Relaxed structures from a DFT study of an O vacancy near the interface of amorphous HfO2 on amorphous Al2O3

They can include metastable forms and reference structures, such as a clean host or a free molecule. Learned potentials proposed many of the starting structures, and made any amorphous part.

A periodic cell (Al52Hf40O157, charge +2), relaxed in r2SCAN:
249
Lattice="11 0 0 0 11 0 0 0 23.3476" pbc="T T T"
O 0.732 4.56 0.019
Al 7.781 5.773 0.009
O 3.675 5.346 0.446
Hf 4.658 2.364 0.489
O 9.854 2.981 0.579
O 7.304 7.377 0.561
Hf 4.909 9.623 0.579
Hf 1.504 9.714 0.73
Hf 8.247 1.802 0.807
O 1.81 7.589 1.029
O 10.303 8.412 1.076
Hf 8.296 8.995 1.099
O 1.593 0.805 1.158
O 4.53 7.639 1.165
O 8.769 0.029 1.54
O 7.565 5.058 1.652
O 6.472 9.887 1.736
O 3.339 9.875 1.763
Hf 5.311 5.794 1.873
O 5.145 3.803 1.966
Hf 10.896 4.035 1.995
O 10.451 5.958 2.043
O 4.319 1.437 2.165
O 7.127 1.76 2.616
O 1.606 3.37 2.654
O 1.115 9.426 2.685
Hf 2.374 1.556 2.933
Hf 2.934 8.095 2.906
Hf 10.79 7.946 3.101
O 3.843 6.273 3.213
O 8.514 8.979 3.167
Hf 7.484 10.904 3.388
O 9.557 3.588 3.484
Hf 8.297 5.277 3.505
O 6.525 6.487 3.533
Hf 5.411 2.711 3.733
O 1.432 6.878 3.692
O 9.416 6.888 4.247
O 3.65 2.024 4.416
O 7.103 3.935 4.408
O 9.072 0.528 4.493
O 1.32 0.923 4.469
O 4.569 4.374 4.613
O 3.417 8.855 4.619
Hf 7.469 7.976 4.736
O 6.409 9.779 4.704
Hf 2.673 5.375 4.759
O 10.863 8.97 4.946
Hf 8.512 2.475 5.083
O 6.557 1.542 5.159
O 1.915 3.647 5.524
Hf 10.883 10.951 5.451
Hf 5.718 5.629 5.719
O 7.731 6.038 5.74
O 5.8 7.658 5.934
Hf 4.663 9.352 6.02
O 4.229 0.319 6.135
O 1.262 6.129 6.132
Hf 2.691 1.689 6.248
O 10.318 2.067 6.17
O 10.012 5.09 6.153
Hf 10.449 7.225 6.17
O 8.607 8.617 6.211
O 3.738 6.092 6.344
O 1.455 0.001 6.838
O 8.095 3.157 6.91
Hf 0.62 4.168 7.008
O 4.386 2.878 7.059
Hf 5.725 1.282 7.208
O 0.86 8.238 7.399
O 9.942 10.602 7.362
O 7.785 0.815 7.538
Hf 8.406 5.085 7.533
O 6.249 5.048 7.572
Hf 7.945 9.833 7.603
O 5.91 10.158 7.684
O 1.588 2.479 7.842
Hf 2.467 7.024 7.766
O 3.658 8.753 7.788
O 9.499 6.94 7.905
Hf 9.485 1.786 8.085
O 10.057 3.814 8.419
O 1.494 5.323 8.425
Hf 0.644 9.982 8.427
O 3.816 0.826 8.641
Hf 4.913 4.029 8.739
O 6.037 2.333 8.978
O 4.108 5.923 9.283
O 10.996 0.828 9.376
O 8.416 9.28 9.397
Hf 4.26 9.954 9.411
O 8.365 5.456 9.572
Hf 2.2 1.705 9.657
O 3.174 3.55 9.706
O 2.13 10.368 9.784
O 2.191 7.328 9.906
Hf 9.437 7.335 9.906
O 8.881 2.167 9.995
O 5.794 8.461 9.976
O 10.983 8.701 9.954
Hf 2.141 5.239 10.329
O 5.819 10.934 10.426
O 0.789 3.731 10.54
Hf 9.574 4.033 10.536
O 5.6 3.973 10.813
Hf 5.621 1.865 10.925
Hf 4.559 7.141 10.856
O 10.563 6.027 10.994
Hf 7.228 9.603 11.07
O 3.714 1.52 11.236
O 3.643 8.949 11.213
Hf 10.161 0.845 11.32
Hf 1.521 8.91 11.389
O 8.369 7.87 11.502
O 1.277 1.425 11.602
O 8.208 0.284 11.775
O 3.22 5.968 11.987
O 6.146 6.485 12.015
O 10.163 2.697 12.138
O 8.23 4.396 12.05
Al 6.504 4.741 12.074
O 10.97 10.118 12.11
Al 0.875 3.151 12.229
Al 2.748 1.193 12.723
O 6.467 2.08 12.736
Al 10.752 6.261 12.767
O 1.116 7.447 12.822
Al 7.482 7.314 12.978
O 6.813 9.082 12.995
O 0.684 4.773 13.055
O 2.128 10.436 13.21
Al 8.104 1.314 13.358
O 2.253 2.889 13.357
O 9.068 6.301 13.533
O 4.274 0.606 13.597
Al 2.75 6.605 13.611
O 9.811 0.72 13.677
O 6.56 4.564 13.858
Al 0.333 10.663 13.871
Al 8.354 4.511 13.969
O 3.555 8.188 13.984
Al 5.615 1.519 14.211
O 8.609 2.782 14.32
Al 3.588 10.006 14.251
O 4.366 5.843 14.478
O 7.009 0.45 14.552
Al 1.525 4.09 14.647
O 6.744 7.287 14.727
Al 6.821 9.684 14.667
O 0.862 1.185 14.888
Al 10.212 2.096 14.912
O 1.948 5.835 15.036
Al 4.892 7.504 15.017
Al 5.363 4.574 15.13
O 10.807 9.611 15.177
O 10.824 3.797 15.28
O 5.173 9.486 15.32
O 5.202 2.754 15.422
O 8.209 9.157 15.619
O 8.396 5.18 15.77
O 3.122 10.86 15.754
Al 8.188 7.28 15.884
Al 2.204 1.362 16.018
O 2.405 3.213 15.962
O 9.967 7.04 16.14
O 9.646 1.183 16.331
Al 9.301 10.388 16.346
Al 10.225 5.162 16.368
Al 0.039 8.409 16.44
O 4.288 7.319 16.68
Al 2.284 6.242 16.771
O 5.847 4.849 16.872
Al 4.371 10.303 16.986
O 1.615 7.898 17.085
Al 5.513 2.374 17.192
Al 7.641 4.611 17.304
O 0.727 5.453 17.262
O 7.252 2.81 17.382
O 5.33 0.702 17.459
O 7.324 7.172 17.466
Al 8.533 1.632 17.591
O 10.329 9.629 17.589
O 2.538 1.579 17.727
Al 2.536 3.421 17.74
O 8.027 10.956 17.664
Al 5.592 7.621 17.807
O 9.563 4.329 17.877
O 3.205 5.18 17.902
O 5.508 9.326 18.046
O 2.955 10.066 18.144
O 4.416 3.169 18.449
Al 4.936 4.978 18.455
Al 2.128 8.639 18.603
Al 6.831 10.275 18.732
O 1.141 3.531 18.878
Al 0.112 5.031 18.919
O 7.582 5.089 19.044
Al 2.723 0.494 19.188
O 9.15 2.059 19.17
O 5.364 6.574 19.183
O 9.685 6.837 19.221
Al 7.948 6.96 19.232
Al 10.713 10.336 19.154
O 0.877 0.597 19.438
Al 8.795 3.843 19.578
O 7.561 8.851 19.568
O 0.703 8.959 19.605
O 1.117 6.256 19.785
O 3.105 7.909 19.843
Al 0.973 2.261 20.048
O 6.74 0.406 20.221
Al 10.925 7.498 20.199
O 2.726 1.946 20.31
Al 3.972 3.201 20.346
O 5.377 4.435 20.315
O 9.496 10.747 20.33
O 10.229 4.359 20.484
O 3.893 10.622 20.456
Al 8.345 1.253 20.587
Al 2.67 6.303 20.627
O 7.902 3.046 20.95
O 2.943 4.524 21.02
Al 5.739 6.08 21.004
O 7.306 6.942 21.037
Al 3.974 8.878 21.078
Al 5.246 0.429 21.279
Al 7.286 8.695 21.299
O 5.067 2.272 21.41
O 0.361 2.437 21.732
Al 6.404 3.494 21.673
O 4.314 6.957 21.666
O 5.658 9.306 21.808
O 10.657 7.887 21.865
Al 9.768 10.543 22.044
Al 10.343 3.923 22.249
O 8.754 1.003 22.341
O 1.908 6.398 22.26
O 8.444 9.409 22.442
O 6.37 5.092 22.502
O 0.437 10.818 22.61
O 3.097 9.004 22.676
Al 2.459 4.529 22.775
O 9.422 5.436 22.816
Al 1.305 1.512 22.912
O 4.895 0.445 23.059
O 2.737 2.721 23.127
O 6.633 2.609 23.302
Hf 0.091 6.708 23.335
Al 3.28 7.09 23.255

A periodic cell (Al52Hf40O157), relaxed in r2SCAN:
249
Lattice="11 0 0 0 11 0 0 0 23.3476" pbc="T T T"
O 6.464 2.465 0.059
O 0.798 4.518 0.083
Hf 0.054 6.656 0.094
O 7.26 7.596 0.095
O 3.638 5.388 0.53
Hf 5.208 9.323 0.463
Hf 1.929 10.251 0.475
O 9.871 2.981 0.64
Hf 8.217 1.915 0.847
Hf 4.507 1.898 0.869
O 4.584 7.505 1.145
O 1.834 7.624 1.068
Hf 8.36 9.036 1.143
O 10.1 8.077 1.3
O 8.55 0.077 1.503
O 7.395 5.262 1.513
O 2.628 1.034 1.567
O 3.698 9.79 1.737
Hf 5.219 5.605 1.896
O 6.504 9.624 1.887
O 4.986 3.587 1.99
O 10.227 5.667 2.012
Hf 0.077 3.962 2.118
O 5.139 0.938 2.626
O 1.318 9.777 2.582
Hf 2.999 8.089 2.742
O 7.48 2.037 2.83
O 1.73 4.386 3.007
Hf 10.924 8.384 3.176
O 8.592 9.193 3.242
Hf 7.353 0.019 3.35
Hf 8.437 5.389 3.289
O 3.922 6.396 3.312
Hf 3.087 0.273 3.359
O 6.643 6.566 3.493
O 9.639 3.642 3.552
O 1.44 7.2 3.732
Hf 5.471 2.736 3.845
O 9.496 7.013 4.152
O 3.664 1.986 4.322
O 3.523 9.381 4.317
O 7.151 4.115 4.375
O 9.027 0.61 4.513
O 1.477 0.859 4.514
O 4.56 4.413 4.557
Hf 2.565 5.319 4.564
Hf 7.522 8.058 4.685
O 6.496 9.903 4.842
Hf 8.52 2.581 4.974
O 10.881 9.186 5.009
O 6.546 1.651 5.261
Hf 10.869 0.164 5.458
O 1.95 3.642 5.599
Hf 5.723 5.71 5.616
O 5.728 7.729 5.745
O 7.747 6.218 5.818
Hf 4.677 9.41 5.999
O 4.194 0.365 6.116
O 9.997 5.123 6.121
O 1.25 6.116 6.06
Hf 10.433 7.234 6.118
Hf 2.661 1.784 6.205
O 10.363 2.163 6.154
O 8.652 8.642 6.221
O 3.756 6.134 6.331
O 1.442 0.097 6.902
O 8.132 3.194 6.884
O 4.371 2.906 7.041
Hf 0.601 4.201 6.988
Hf 5.702 1.315 7.218
O 0.881 8.251 7.339
O 9.912 10.692 7.364
O 6.225 5.068 7.484
Hf 8.378 5.134 7.481
O 7.731 0.859 7.621
Hf 7.939 9.884 7.551
O 5.875 10.163 7.646
Hf 2.495 7.001 7.677
O 3.638 8.786 7.728
O 1.576 2.522 7.871
O 9.567 6.931 7.897
Hf 9.441 1.85 8.058
O 10.057 3.86 8.425
O 1.48 5.369 8.412
Hf 0.624 9.991 8.37
O 3.841 0.851 8.679
Hf 4.908 4.08 8.681
O 6.023 2.397 8.962
O 4.103 5.944 9.274
O 8.362 9.264 9.345
O 10.985 0.848 9.375
Hf 4.232 9.966 9.39
O 8.327 5.487 9.545
Hf 2.172 1.706 9.637
O 3.183 3.553 9.691
O 2.107 10.369 9.755
O 2.24 7.349 9.94
Hf 9.416 7.349 9.876
O 10.973 8.7 9.929
O 8.863 2.195 9.974
O 5.743 8.478 9.969
Hf 2.16 5.24 10.295
O 5.799 10.958 10.411
O 0.786 3.766 10.549
Hf 9.551 4.064 10.506
O 5.573 4.006 10.802
Hf 5.558 1.902 10.894
Hf 4.49 7.179 10.859
O 10.519 6.045 10.995
Hf 7.203 9.613 11.043
O 3.62 9.002 11.241
Hf 10.148 0.856 11.285
O 3.672 1.529 11.268
Hf 1.494 8.915 11.367
O 8.342 7.887 11.486
O 1.241 1.434 11.599
O 8.197 0.282 11.748
O 8.2 4.416 12.027
Al 6.477 4.785 12.044
O 3.198 5.948 12.007
O 6.106 6.524 12.011
O 10.124 2.705 12.109
O 10.932 10.116 12.101
Al 0.831 3.166 12.225
Al 2.698 1.193 12.738
O 6.414 2.053 12.71
Al 10.723 6.264 12.762
O 1.094 7.445 12.825
Al 7.458 7.335 12.967
O 6.802 9.1 12.989
O 0.611 4.763 13.087
O 2.08 10.435 13.212
Al 8.07 1.311 13.326
O 2.189 2.88 13.37
O 9.035 6.31 13.53
Al 2.728 6.592 13.628
O 4.195 0.622 13.67
O 9.776 0.717 13.68
O 6.536 4.595 13.827
Al 8.325 4.513 13.938
Al 0.283 10.648 13.871
O 3.516 8.181 14.008
Al 5.579 1.517 14.216
O 8.573 2.781 14.297
Al 3.526 9.995 14.271
O 6.985 0.455 14.533
O 4.342 5.87 14.522
Al 1.48 4.041 14.663
O 6.729 7.292 14.73
Al 6.803 9.695 14.666
O 0.808 1.146 14.932
Al 10.156 2.063 14.934
O 1.916 5.789 15.044
Al 4.877 7.532 15.044
Al 5.364 4.602 15.123
O 10.767 9.592 15.193
O 10.786 3.75 15.305
O 5.158 9.483 15.315
O 5.189 2.808 15.37
O 8.177 9.155 15.639
O 8.357 5.15 15.769
O 3.01 10.73 15.798
Al 8.16 7.267 15.895
O 2.365 3.139 15.973
Al 2.163 1.276 16.061
O 9.937 7.014 16.136
O 9.557 1.147 16.347
Al 10.165 5.111 16.375
Al 0.017 8.377 16.443
Al 9.288 10.348 16.386
O 4.352 7.401 16.723
Al 2.177 6.178 16.783
O 5.839 4.812 16.884
Al 4.368 10.233 17.001
Al 5.455 2.379 17.137
O 1.588 7.854 17.091
O 5.213 0.722 17.2
Al 7.635 4.519 17.307
O 0.648 5.423 17.274
O 7.205 2.735 17.402
O 7.358 7.179 17.509
O 10.329 9.58 17.624
Al 8.478 1.559 17.654
Al 2.519 3.374 17.737
O 2.485 1.522 17.775
O 8.052 10.86 17.775
O 9.505 4.239 17.862
O 3.179 5.164 17.853
Al 5.636 7.637 17.86
O 5.597 9.354 18.15
O 2.948 9.999 18.187
O 4.335 3.13 18.416
Al 4.899 4.956 18.454
Al 2.092 8.576 18.627
O 1.107 3.507 18.837
Al 0.035 5.011 18.944
Al 7.02 10.061 18.935
O 7.556 5.016 19.033
Al 2.687 0.435 19.222
O 9.15 2.01 19.214
O 5.383 6.546 19.194
O 9.728 6.64 19.221
Al 10.684 10.256 19.226
Al 7.979 6.83 19.271
O 0.838 0.546 19.442
Al 8.73 3.78 19.642
O 0.665 8.866 19.662
O 1.114 6.191 19.798
O 3.096 7.848 19.837
O 7.713 8.652 19.759
Al 0.763 2.257 19.981
O 6.814 0.29 20.26
O 5.304 4.378 20.261
Al 10.896 7.388 20.265
O 2.62 1.912 20.403
Al 3.951 3.155 20.351
O 3.918 10.58 20.44
O 9.539 10.735 20.437
O 10.219 4.203 20.503
Al 8.337 1.226 20.652
Al 2.651 6.261 20.662
O 7.766 2.986 20.948
O 2.917 4.495 21.023
Al 5.697 5.962 20.996
Al 4.022 8.813 21.027
O 7.359 6.684 21.074
O 5.081 2.113 21.235
Al 5.303 0.33 21.277
Al 7.388 8.422 21.559
O 0.479 2.402 21.733
O 4.298 6.877 21.656
O 5.716 9.16 21.686
Al 6.287 3.333 21.796
O 10.471 7.671 21.901
Al 2.044 1.559 22.225
Al 9.738 10.611 22.188
O 1.884 6.404 22.281
O 8.815 1.122 22.371
Al 10.409 3.821 22.359
O 6.259 4.985 22.5
O 8.389 9.543 22.51
O 3.224 8.963 22.652
Al 2.52 4.528 22.818
O 9.395 5.349 22.799
O 5.066 0.245 23.082
O 3.061 2.831 23.052
Al 7.715 5.838 23.134
O 0.103 10.305 23.175
Al 3.237 7.096 23.263

A periodic cell (Al52Hf40O157, charge +2), relaxed in HSE06:
249
Lattice="11 0 0 0 11 0 0 0 23.3476" pbc="T T T"
O 2.681 2.775 0.03
Al 1.068 1.695 0.083
O 6.628 2.574 0.069
Hf 0.327 6.793 0.147
Al 7.833 5.428 0.164
O 8.144 7.127 0.411
O 3.664 5.358 0.526
Hf 5.099 9.502 0.469
Hf 4.629 2.158 0.603
Hf 1.625 9.783 0.69
Hf 8.47 2.067 0.844
O 10.654 8.666 1.033
Hf 8.539 8.926 0.953
O 10.677 2.38 1.058
O 4.78 7.522 1.085
O 2.022 7.654 1.094
O 1.994 0.707 1.318
O 8.773 0.136 1.36
O 6.7 9.652 1.575
O 3.556 9.787 1.734
O 7.294 5.042 1.796
O 10.449 6.083 1.907
O 4.988 3.639 1.985
Hf 5.21 5.643 1.988
Hf 0.01 4.141 2.104
O 4.733 1.104 2.289
O 7.402 1.896 2.727
O 1.335 9.594 2.729
Hf 3.004 8.12 2.925
O 1.642 4.366 3.003
O 8.735 9.024 3.049
Hf 7.626 10.922 3.149
Hf 2.91 0.317 3.191
Hf 10.822 8.167 3.159
O 3.899 6.403 3.357
O 9.528 3.721 3.463
O 6.513 6.578 3.529
Hf 8.245 5.343 3.609
Hf 5.382 2.651 3.778
O 1.469 7.12 3.763
O 9.49 6.942 4.216
O 3.629 1.873 4.32
O 3.524 9.533 4.313
O 9.062 0.535 4.456
O 1.411 0.847 4.461
O 7.054 3.988 4.455
O 4.522 4.368 4.531
O 6.494 9.865 4.498
Hf 2.528 5.288 4.597
Hf 7.474 8.084 4.645
Hf 8.454 2.477 5.022
O 10.87 9.08 4.955
O 6.518 1.631 5.262
Hf 10.884 0.08 5.454
O 1.922 3.615 5.601
Hf 5.638 5.71 5.627
O 7.703 6.116 5.674
O 5.751 7.769 5.776
Hf 4.68 9.457 6.018
O 10.294 2.071 6.126
O 1.234 6.099 6.085
O 4.211 0.39 6.205
Hf 2.657 1.751 6.222
O 9.985 5.131 6.158
Hf 10.438 7.246 6.158
O 8.588 8.66 6.159
O 3.721 6.158 6.297
O 1.442 0.066 6.869
O 8.126 3.177 6.884
Hf 0.607 4.202 7.025
O 4.371 2.912 7.059
Hf 5.729 1.338 7.237
O 0.876 8.245 7.359
O 9.941 10.629 7.363
O 6.219 5.1 7.474
Hf 8.37 5.113 7.49
O 7.779 0.843 7.628
Hf 7.982 9.865 7.586
O 5.943 10.164 7.551
Hf 2.488 7.023 7.71
O 3.642 8.816 7.704
O 1.555 2.498 7.87
O 9.462 6.986 7.877
Hf 9.486 1.825 8.085
O 10.052 3.843 8.418
O 1.481 5.376 8.419
Hf 0.641 9.993 8.412
O 3.86 0.862 8.73
Hf 4.92 4.083 8.703
O 6.051 2.414 8.977
O 4.115 5.947 9.275
O 10.988 0.822 9.385
O 8.381 9.27 9.383
Hf 4.228 9.968 9.427
O 8.353 5.471 9.533
Hf 2.189 1.727 9.674
O 3.19 3.568 9.677
O 2.12 10.379 9.774
O 2.255 7.36 9.901
Hf 9.412 7.35 9.89
O 10.984 8.695 9.937
O 8.91 2.189 9.998
O 5.739 8.496 9.956
Hf 2.175 5.252 10.304
O 5.804 10.961 10.405
Hf 9.563 4.065 10.534
O 0.811 3.769 10.558
O 5.571 4.003 10.818
Hf 5.557 1.902 10.903
Hf 4.516 7.18 10.865
O 10.513 6.044 11.005
Hf 7.209 9.626 11.062
O 3.624 8.996 11.239
Hf 10.157 0.875 11.328
O 3.667 1.558 11.284
Hf 1.5 8.925 11.396
O 8.337 7.885 11.482
O 1.249 1.448 11.616
O 8.205 0.287 11.762
O 8.201 4.424 12.037
O 3.195 5.979 11.987
O 6.117 6.512 12.01
O 10.154 2.739 12.135
Al 6.476 4.77 12.068
O 10.954 10.124 12.112
Al 0.86 3.19 12.246
O 6.425 2.052 12.71
Al 2.701 1.205 12.76
Al 10.727 6.274 12.772
O 1.093 7.455 12.82
Al 7.462 7.332 12.962
O 6.806 9.097 12.985
O 0.663 4.799 13.087
O 2.095 10.433 13.226
Al 8.072 1.302 13.347
O 2.214 2.902 13.388
O 9.038 6.324 13.535
O 4.219 0.61 13.632
Al 2.72 6.594 13.623
O 9.798 0.73 13.659
O 6.535 4.561 13.847
Al 0.304 10.654 13.886
Al 8.329 4.511 13.95
O 3.527 8.181 13.988
Al 5.588 1.506 14.197
O 8.581 2.779 14.296
Al 3.555 10.001 14.268
O 6.979 0.438 14.537
O 4.348 5.836 14.463
Al 1.497 4.084 14.684
O 6.728 7.313 14.713
Al 6.808 9.667 14.672
O 0.842 1.174 14.89
Al 10.187 2.092 14.898
Al 4.867 7.495 15.008
Al 5.334 4.559 15.118
O 1.939 5.827 15.068
O 10.793 9.616 15.223
O 10.792 3.786 15.282
O 5.152 9.478 15.321
O 5.182 2.737 15.416
O 8.209 9.161 15.627
O 8.385 5.177 15.754
O 3.085 10.824 15.784
Al 8.189 7.275 15.852
Al 2.171 1.337 16.036
O 2.364 3.188 16.002
O 9.964 7.029 16.146
O 9.627 1.179 16.316
Al 10.204 5.145 16.382
Al 9.304 10.384 16.382
Al 0.019 8.406 16.488
O 4.267 7.307 16.668
O 5.818 4.847 16.846
Al 2.26 6.213 16.81
Al 4.343 10.258 17
Al 5.486 2.343 17.187
O 1.564 7.852 17.168
Al 7.602 4.592 17.262
O 0.719 5.377 17.281
O 7.224 2.796 17.353
O 7.314 7.174 17.426
O 5.287 0.672 17.489
Al 8.529 1.645 17.577
O 10.351 9.653 17.648
O 2.499 1.538 17.744
O 8.013 10.973 17.659
Al 2.505 3.384 17.786
Al 5.583 7.597 17.778
O 9.538 4.292 17.869
O 3.181 5.153 17.94
O 5.508 9.3 18.052
O 2.926 9.997 18.173
O 4.417 3.155 18.441
Al 4.929 4.96 18.451
Al 2.059 8.601 18.688
Al 6.821 10.275 18.717
Al 0.091 4.964 18.93
O 1.124 3.463 18.978
O 7.54 5.092 18.982
O 9.709 6.77 19.13
Al 2.77 0.447 19.186
O 9.139 2.072 19.15
O 5.354 6.564 19.154
Al 7.973 6.947 19.153
Al 10.717 10.307 19.252
Al 8.715 3.837 19.547
O 7.661 8.885 19.503
O 0.954 0.507 19.559
O 0.623 8.87 19.743
O 1.12 6.164 19.832
O 3.077 7.874 19.887
O 6.733 0.389 20.238
Al 1.095 2.172 20.164
Al 10.873 7.343 20.243
O 2.844 1.905 20.276
O 5.339 4.441 20.317
Al 3.991 3.223 20.379
O 3.975 10.559 20.437
O 9.536 10.855 20.408
O 10.111 4.401 20.512
Al 8.311 1.305 20.557
Al 2.686 6.257 20.662
O 7.706 3.013 20.793
O 7.358 6.944 20.919
Al 5.814 6.061 20.958
Al 4.058 8.817 21.05
O 2.92 4.481 21.114
Al 5.229 0.494 21.249
Al 7.413 8.686 21.221
O 5.018 2.3 21.531
O 4.37 6.894 21.632
O 0.465 2.443 21.811
Al 6.388 3.461 21.784
O 5.765 9.141 21.801
O 10.438 7.359 21.912
Al 9.77 10.805 22.145
Al 10.429 3.857 22.153
O 8.842 1.292 22.326
O 2 6.466 22.313
O 8.529 9.516 22.365
O 6.43 5.102 22.483
O 3.214 8.974 22.668
Al 2.471 4.499 22.861
O 0.396 10.949 22.85
O 4.96 0.335 23.011
Al 3.441 7.068 23.242
O 9.047 4.13 23.256
O 0.648 4.661 23.312

A periodic cell (Al52Hf40O157, charge +1, net moment 1 μB), relaxed in HSE06:
249
Lattice="11 0 0 0 11 0 0 0 23.3476" pbc="T T T"
O 2.694 2.785 0.025
Al 1.064 1.688 0.1
O 6.638 2.561 0.087
Al 7.833 5.463 0.145
Hf 0.304 6.941 0.061
O 8.06 7.179 0.391
O 3.674 5.356 0.523
Hf 5.093 9.489 0.484
Hf 4.621 2.144 0.607
Hf 1.606 9.687 0.656
Hf 8.491 2.073 0.863
O 4.856 7.493 1.04
Hf 8.501 8.954 0.999
O 10.671 2.414 1.065
O 10.578 8.697 1.09
O 2.083 7.612 1.169
O 2.014 0.713 1.309
O 8.743 0.15 1.402
O 6.668 9.684 1.634
O 7.298 5.073 1.785
O 3.57 9.76 1.759
O 10.463 6.18 1.915
O 4.994 3.636 1.98
Hf 5.208 5.653 1.977
Hf 0.01 4.226 2.052
O 4.751 1.096 2.298
O 1.321 9.574 2.739
O 7.414 1.926 2.763
O 1.626 4.391 2.996
Hf 2.976 8.126 2.97
Hf 2.881 0.315 3.149
Hf 10.807 8.137 3.141
O 8.688 9.038 3.098
Hf 7.577 10.941 3.181
O 9.523 3.754 3.429
O 3.895 6.406 3.356
O 6.501 6.584 3.548
Hf 8.235 5.356 3.602
Hf 5.371 2.656 3.772
O 1.453 7.119 3.821
O 9.465 6.948 4.233
O 3.615 1.867 4.305
O 3.509 9.561 4.343
O 9.047 0.54 4.466
O 1.398 0.847 4.459
O 7.043 4.005 4.458
O 4.507 4.365 4.531
Hf 2.519 5.289 4.588
O 6.471 9.877 4.569
Hf 7.467 8.086 4.67
Hf 8.46 2.493 4.993
O 10.847 9.072 4.968
O 6.516 1.636 5.255
Hf 10.869 0.064 5.437
O 1.907 3.616 5.59
Hf 5.632 5.707 5.62
O 7.695 6.123 5.689
O 5.728 7.763 5.789
Hf 4.691 9.477 6.003
O 10.294 2.076 6.115
O 9.986 5.126 6.146
O 1.237 6.092 6.109
O 4.2 0.408 6.233
Hf 2.63 1.743 6.185
Hf 10.454 7.248 6.151
O 8.572 8.655 6.191
O 3.718 6.14 6.309
O 1.434 0.066 6.86
O 8.127 3.181 6.868
Hf 0.608 4.207 7.025
O 4.366 2.926 7.057
Hf 5.725 1.361 7.231
O 0.887 8.248 7.361
O 9.933 10.638 7.363
O 6.219 5.104 7.475
Hf 8.371 5.115 7.477
O 7.771 0.855 7.629
Hf 7.968 9.879 7.593
O 5.927 10.182 7.583
Hf 2.499 7.02 7.714
O 3.648 8.815 7.708
O 1.562 2.497 7.865
O 9.487 6.974 7.877
Hf 9.484 1.828 8.064
O 10.051 3.844 8.412
O 1.48 5.378 8.433
Hf 0.641 9.996 8.401
Hf 4.912 4.094 8.689
O 3.883 0.884 8.771
O 6.055 2.435 8.97
O 4.104 5.958 9.268
O 10.992 0.826 9.379
O 8.383 9.27 9.383
Hf 4.239 9.974 9.411
O 8.354 5.474 9.528
Hf 2.187 1.732 9.672
O 3.189 3.572 9.687
O 2.123 10.381 9.762
O 2.254 7.361 9.922
Hf 9.417 7.35 9.883
O 10.986 8.698 9.933
O 8.914 2.188 9.986
O 5.746 8.497 9.96
Hf 2.168 5.252 10.312
O 5.809 10.964 10.422
Hf 9.562 4.062 10.52
O 0.808 3.76 10.554
O 5.563 4.015 10.812
Hf 5.534 1.91 10.885
Hf 4.508 7.187 10.86
O 10.523 6.042 10.996
Hf 7.211 9.625 11.062
O 3.628 9.005 11.234
Hf 10.156 0.874 11.315
O 3.654 1.567 11.302
Hf 1.504 8.928 11.388
O 8.344 7.883 11.482
O 1.24 1.445 11.618
O 8.209 0.287 11.756
O 8.201 4.424 12.023
O 3.204 5.976 11.994
O 6.117 6.522 12.003
O 10.145 2.737 12.129
Al 6.479 4.781 12.052
O 10.947 10.121 12.108
Al 0.85 3.186 12.244
O 6.412 2.049 12.692
Al 2.689 1.205 12.768
Al 10.733 6.273 12.763
O 1.097 7.455 12.818
Al 7.466 7.333 12.96
O 6.815 9.1 12.988
O 0.662 4.798 13.078
O 2.089 10.429 13.217
Al 8.066 1.308 13.331
O 2.201 2.9 13.388
O 9.044 6.318 13.524
Al 2.729 6.593 13.627
O 4.199 0.619 13.658
O 9.79 0.729 13.657
O 6.541 4.581 13.83
Al 8.332 4.515 13.935
Al 0.295 10.65 13.88
O 3.526 8.184 13.99
Al 5.581 1.516 14.19
O 8.574 2.781 14.284
Al 3.542 9.998 14.27
O 6.976 0.449 14.524
O 4.352 5.857 14.473
Al 1.495 4.069 14.684
O 6.738 7.312 14.712
Al 6.812 9.681 14.67
O 0.833 1.165 14.889
Al 10.176 2.086 14.894
Al 4.877 7.516 15.014
Al 5.348 4.582 15.107
O 1.94 5.814 15.063
O 10.79 9.613 15.221
O 10.785 3.779 15.268
O 5.158 9.483 15.312
O 5.181 2.774 15.378
O 8.209 9.167 15.624
O 8.381 5.177 15.747
O 3.042 10.773 15.79
Al 8.19 7.279 15.857
Al 2.161 1.308 16.044
O 2.356 3.164 16.002
O 9.967 7.028 16.132
O 9.608 1.174 16.311
Al 10.191 5.132 16.374
Al 9.309 10.38 16.383
Al 0.022 8.403 16.489
O 4.304 7.352 16.677
O 5.828 4.845 16.841
Al 2.225 6.192 16.809
Al 4.348 10.247 16.995
Al 5.467 2.365 17.148
O 1.566 7.841 17.166
O 7.212 2.778 17.337
Al 7.612 4.564 17.254
O 0.701 5.359 17.271
O 5.228 0.706 17.364
O 7.333 7.191 17.438
Al 8.512 1.63 17.582
O 10.362 9.657 17.649
O 8.019 10.951 17.674
O 2.474 1.516 17.751
Al 2.512 3.362 17.787
O 9.526 4.249 17.841
Al 5.608 7.621 17.795
O 3.18 5.153 17.91
O 5.554 9.331 18.079
O 2.942 9.983 18.185
O 4.401 3.155 18.417
Al 4.923 4.964 18.439
Al 2.07 8.586 18.692
Al 6.911 10.209 18.786
Al 0.088 4.958 18.927
O 1.13 3.457 18.977
O 7.552 5.072 18.969
O 9.13 2.054 19.15
O 5.367 6.563 19.146
O 9.741 6.714 19.065
Al 2.779 0.435 19.199
Al 8.001 6.907 19.156
Al 10.73 10.301 19.265
Al 8.719 3.817 19.546
O 0.966 0.497 19.587
O 7.741 8.837 19.556
O 0.619 8.847 19.732
O 1.141 6.158 19.811
O 3.096 7.872 19.886
O 6.757 0.374 20.239
Al 1.107 2.176 20.181
Al 10.868 7.314 20.213
O 2.857 1.903 20.274
O 5.34 4.431 20.285
Al 4 3.223 20.388
O 3.993 10.548 20.445
O 9.548 10.851 20.42
O 10.117 4.39 20.492
Al 8.328 1.296 20.578
Al 2.698 6.263 20.67
O 7.717 3.003 20.802
O 7.377 6.886 20.915
Al 5.816 6.035 20.954
O 2.928 4.481 21.116
Al 4.095 8.794 21.058
Al 5.253 0.475 21.256
Al 7.465 8.615 21.283
O 5.037 2.29 21.525
O 4.385 6.877 21.621
O 0.47 2.473 21.818
Al 6.41 3.434 21.813
O 10.281 7.221 21.826
O 5.808 9.124 21.797
Al 10.454 3.912 22.159
Al 9.793 10.797 22.16
O 8.845 1.278 22.347
O 2.011 6.493 22.3
O 8.557 9.514 22.395
O 6.426 5.081 22.479
O 3.282 8.949 22.682
Al 2.467 4.514 22.867
O 0.393 10.988 22.871
O 4.983 0.326 23.013
O 9.055 4.164 23.252
O 0.668 4.701 23.314
Al 3.447 7.069 23.254
